Relaxed surfaces of K4Nb2O7 (C2/m)

Miller indices refer to the conventional cell with roughly a = 10.9 Å, b = 6.4 Å, c = 7.3 Å, beta = 99.6°. A slab's termination, or an adsorbate's site, needn't be the most stable one. Unless it was free, the lattice is the bulk crystal's, which may come from another functional.

A (20-1) slab (24 K, 12 Nb and 42 O atoms), relaxed in r2SCAN with the first 32 atoms held:
78
Lattice="8.9851 0 0 -4.4264 11.9607 0 0 0 29.6967" pbc="T T F"
O 3.321 2.159 12.305
O 5.6 8.139 12.305
K 6.342 1.007 12.492
K -0.364 6.988 12.492
O 2.658 5.836 12.68
O -4.048 11.816 12.68
K 0.439 3.257 13.355
K 2.718 9.238 13.355
O 6.742 2.699 14.439
O -1.191 5.459 14.439
O 0.036 8.679 14.439
O 1.088 11.44 14.439
Nb 3.054 5.685 14.452
Nb -3.652 11.666 14.452
K 3.699 2.015 14.848
O 4.839 5.005 14.848
K 5.979 7.995 14.848
O -1.867 10.985 14.848
Nb 6.624 4.324 15.245
Nb -0.082 10.305 15.245
O 0.657 1.331 15.257
O 1.884 4.55 15.257
O 2.936 7.311 15.257
O 4.163 10.531 15.257
K 6.959 0.772 16.341
K 0.254 6.752 16.341
O 7.02 4.174 17.017
O 0.314 10.154 17.017
K 1.056 3.022 17.204
K 3.336 9.002 17.204
O 4.078 1.87 17.392
O -2.628 7.851 17.392
K -1.108 10.669 8.123
O -1.102 3.698 8.213
K -1.141 6.755 8.433
O 0.662 8.831 8.574
K 5.773 1.978 8.717
O 2.138 11.376 9.363
O 3.345 0.667 9.731
O 3.831 3.589 9.777
O 5.578 6.674 9.77
O -2.763 9.617 9.765
Nb 1.709 9.656 9.831
Nb -0.53 3.692 9.917
K 2.57 5.955 10.007
K -4.317 11.877 10.059
O 3.333 8.649 10.243
O 0.977 2.496 10.259
O -0.066 5.402 10.391
Nb 2.886 2.243 10.539
Nb 5.223 8.277 10.531
O 7.101 3.005 10.937
O 0.819 9.668 11.406
K 5.306 4.759 11.717
K -1.417 10.801 11.856
K -2.316 11.169 17.841
K 4.372 5.251 17.979
O -0.126 0.342 18.291
O 2.576 7.004 18.76
Nb 4.455 1.732 19.166
Nb -2.193 7.767 19.158
O 0.759 4.608 19.305
O -0.284 7.513 19.437
O 6.345 1.361 19.453
K 0.583 10.093 19.638
K 7.108 4.055 19.689
Nb 1.223 6.318 19.78
O 3.455 0.392 19.931
Nb 7.969 0.354 19.865
O 4.1 3.335 19.927
O 5.847 6.421 19.919
O -2.653 9.342 19.966
O 3.113 10.594 20.333
K 3.904 8.031 20.98
O 0.031 1.179 21.122
K 1.833 3.254 21.264
O 1.795 6.312 21.484
K -2.625 11.301 21.574

A (20-1) slab (12 K, 6 Nb and 21 O atoms), relaxed in r2SCAN with the first 16 atoms held:
39
Lattice="6.4 0 0 -3.2 8.396 0 0 0 29.5092" pbc="T T F"
O 3.2 2.334 12.305
K 3.2 5.568 12.492
O 0 0.405 12.68
K 0 7.646 13.355
O -1.477 5.339 14.439
O 1.477 5.339 14.439
Nb 0 0.829 14.452
O 0 2.739 14.848
K 3.2 2.739 14.848
Nb 0 4.65 15.245
O 1.477 0.14 15.257
O 4.923 0.14 15.257
K 3.2 6.228 16.341
O 0 5.073 17.017
K 0 8.307 17.204
O 3.2 3.144 17.392
K 0 3.393 8.026
O 0 5.97 8.014
K 3.2 5.031 8.898
Nb 0 6.684 9.694
O 1.725 2.876 9.79
O 4.675 2.876 9.79
O 3.2 0.225 9.867
K 0 0.054 10.305
Nb 3.2 2.067 10.518
O -1.511 6.129 10.54
O 1.511 6.129 10.54
K 0 3.544 11.971
K 0 2.244 18.346
O 3.2 5.808 18.924
Nb 3.2 3.876 19.077
O 1.495 0.049 19.192
O 4.905 0.049 19.192
Nb 3.2 7.568 19.801
O 1.729 3.341 19.987
O 4.671 3.341 19.987
K 0 5.312 20.16
K 3.2 1.102 20.978
O 3.2 7.445 21.576

A (11-1) slab (24 K, 12 Nb and 42 O atoms), relaxed in r2SCAN with the first 36 atoms held:
78
Lattice="8.9851 0 0 -2.8398 12.3178 0 0 0 29.3084" pbc="T T F"
O 8.222 3.097 12.107
O 6.802 9.256 12.107
K 5.539 1.908 12.377
K 2.279 3.851 12.366
K -0.981 5.793 12.356
K 4.12 8.067 12.377
K 0.859 10.01 12.366
K -2.401 11.952 12.356
O 5.322 4.604 12.626
O 3.902 10.763 12.626
O 2.658 1.812 13.894
O 1.238 7.971 13.894
Nb 5.204 5.035 14.389
Nb 3.784 11.194 14.389
O 0.464 5.17 14.57
O -0.956 11.329 14.57
O 7.794 0.223 14.739
K -0.364 2.697 14.654
O 3.419 5.776 14.654
O 6.374 6.382 14.739
K -1.784 8.856 14.654
O 1.999 11.935 14.654
Nb 3.054 0.359 14.919
Nb 1.634 6.518 14.919
O 5.6 3.582 15.415
O 4.18 9.741 15.415
O 2.936 0.789 16.682
O 1.516 6.948 16.682
K 5.979 1.543 16.942
K 2.718 3.485 16.931
K 4.559 7.702 16.942
K 1.299 9.644 16.931
K -1.166 5.759 16.953
K -2.586 11.918 16.953
O 0.036 2.296 17.202
O -1.384 8.455 17.202
K -0.814 5.881 7.99
O 3.38 0.739 8.161
K 5.657 2.007 8.243
O 1.567 6.833 8.18
K 0.363 10.502 8.539
O -2.09 9.911 9.211
O 7.393 3.837 9.281
Nb 2.789 1.285 9.793
O 1.058 2.203 9.84
Nb 1.561 7.384 9.896
K 4.25 10.734 9.99
K 4.696 5.059 10.145
O 2.183 9.102 10.093
O 7.226 1.073 10.195
O 5.558 7.464 10.161
O 4.027 2.51 10.341
O -0.373 7.481 10.269
Nb 8.226 2.586 10.352
Nb 6.968 8.567 10.422
O -0.027 12.135 10.863
O 2.387 6.198 11.016
O 4.451 5.354 18.292
O 4.025 11.736 18.446
Nb -0.13 2.986 18.887
O 7.211 4.072 19.039
Nb -1.388 8.966 18.956
O 2.811 9.042 18.967
O 1.28 4.088 19.148
O -0.388 10.479 19.113
O 4.655 2.45 19.215
K 2.142 6.493 19.163
K 2.588 0.818 19.319
Nb 5.277 4.168 19.412
O 5.78 9.35 19.468
Nb 4.049 10.267 19.515
O -0.555 7.715 20.028
O -0.057 1.641 20.097
K 6.475 1.05 20.769
O 5.271 4.719 21.128
K 1.181 9.545 21.066
O 3.458 10.814 21.147
K 7.652 5.672 21.318

A (001) slab (16 K, 8 Nb and 28 O atoms), relaxed in r2SCAN with the first 22 atoms held:
52
Lattice="6.3205 0 0 0.1601 11.0383 0 0 0 30.0774" pbc="T T F"
O 3.187 1.84 12.337
O 0.107 7.359 12.337
Nb 1.682 2.723 12.862
Nb 4.922 8.242 12.862
K 4.804 4.601 13.675
K 1.724 10.12 13.675
O 0.632 1.627 13.862
O 2.128 4.174 13.862
O 3.872 7.146 13.862
O 5.368 9.694 13.862
K 4.728 0.935 15.039
K 1.648 6.454 15.039
O 2.503 0.243 16.215
O 4.248 3.215 16.215
O 5.744 5.763 16.215
O 1.168 8.734 16.215
K 1.572 2.788 16.402
K 4.812 8.307 16.402
Nb 4.694 4.666 17.216
Nb 1.613 10.185 17.216
O 6.269 0.03 17.74
O 3.189 5.549 17.74
K 5.92 0.04 8.222
O 3.678 10.517 8.808
O 0.415 4.994 8.931
O 5.238 2.328 9.079
O 1.694 8.299 9.162
K 5.603 7.284 9.389
K 2.661 2.095 9.53
Nb 5.739 3.879 9.929
Nb 2.615 9.616 9.981
O 4.314 4.816 10.577
O 1.394 10.835 10.599
K 2.093 6.097 11.042
O 3.839 8.839 11.327
O 0.625 3.324 11.356
K 5.331 0.638 11.642
K 1.044 6.751 18.435
O 5.75 4.065 18.721
O 2.697 9.588 18.751
K 4.282 1.292 19.035
O 2.062 2.573 19.5
O 5.142 7.592 19.478
Nb 0.636 3.51 20.149
Nb 3.921 8.811 20.096
K 3.714 5.294 20.548
K 0.773 0.105 20.688
O 4.841 10.128 20.915
O 1.138 5.061 20.999
O 5.961 2.395 21.147
O 2.858 7.91 21.27
K 0.455 7.349 21.855

A (201) slab (24 K, 12 Nb and 42 O atoms), relaxed in r2SCAN with the first 30 atoms held:
78
Lattice="10.3717 0 0 -3.9492 12.1756 0 0 0 27.5906" pbc="T T F"
K 5.873 1.905 11.79
O 4.886 4.949 11.79
K 3.899 7.993 11.79
O 2.911 11.037 11.79
K 1.75 3.932 12.026
K -0.225 10.019 12.026
O 3.676 1.192 12.929
O 1.701 7.28 12.929
O 0.803 1.814 13.438
O -0.26 5.091 13.438
O -1.172 7.901 13.438
O -2.235 11.179 13.438
Nb 5.063 5.006 13.732
Nb 3.088 11.094 13.732
K 8.81 2.857 13.795
K 6.835 8.945 13.795
Nb 2.185 0.709 13.858
Nb 0.21 6.796 13.858
O 7.508 0.624 14.153
O 6.445 3.901 14.153
O 5.533 6.712 14.153
O 4.47 9.989 14.153
O 3.572 4.523 14.661
O 1.597 10.61 14.661
K 5.498 1.783 15.565
K 3.523 7.871 15.565
O 2.362 0.766 15.8
K 1.374 3.81 15.8
O 0.387 6.854 15.8
K -0.6 9.898 15.8
O 7.3 8.425 7.945
K 6.075 2.579 7.992
K 8.268 5.806 7.957
O 8.699 3.08 8.191
K 4.799 8.022 8.236
O 5.91 5.249 8.817
O 2.916 9.764 9.107
O 5.57 0.253 9.456
O 3.957 3.216 9.513
O 8.528 0.238 9.573
K 2.821 0.83 9.601
O 3.21 6.208 9.604
Nb 9.129 2.165 9.7
K 1.147 7.703 9.696
Nb -2.569 8.752 9.668
Nb 4.475 4.915 9.88
Nb 3.005 11.376 9.897
O -1.796 10.422 9.985
O 0.523 2.138 10.101
O -1.359 7.374 10.058
O 6.267 8.677 10.737
O 8.178 2.935 11.055
K 6.485 11.461 11.363
K 7.934 5.654 11.704
K 7.921 5.744 15.833
K 5.786 11.181 16.095
O 9.181 3.37 16.49
O -2.861 9.056 16.785
K 4.227 4.727 17.522
O 6.075 6.435 17.512
O 4.666 9.234 17.528
O 7.319 1.263 17.554
Nb 1.967 1.031 17.683
Nb 0.733 7.132 17.707
O 0.061 0.973 17.905
Nb 8.845 2.213 17.857
Nb 6.22 8.267 17.883
O 0.937 8.925 17.968
O 2.504 2.704 18.102
O 2.186 6.101 18.073
K 2.715 10.818 18.125
O -1.105 11.988 18.621
O -0.589 6.528 18.793
O 8.773 3.211 19.369
K -1.3 9.483 19.395
K 0.817 4.314 19.607
O 6.811 8.333 19.61
K 7.535 5.684 19.673
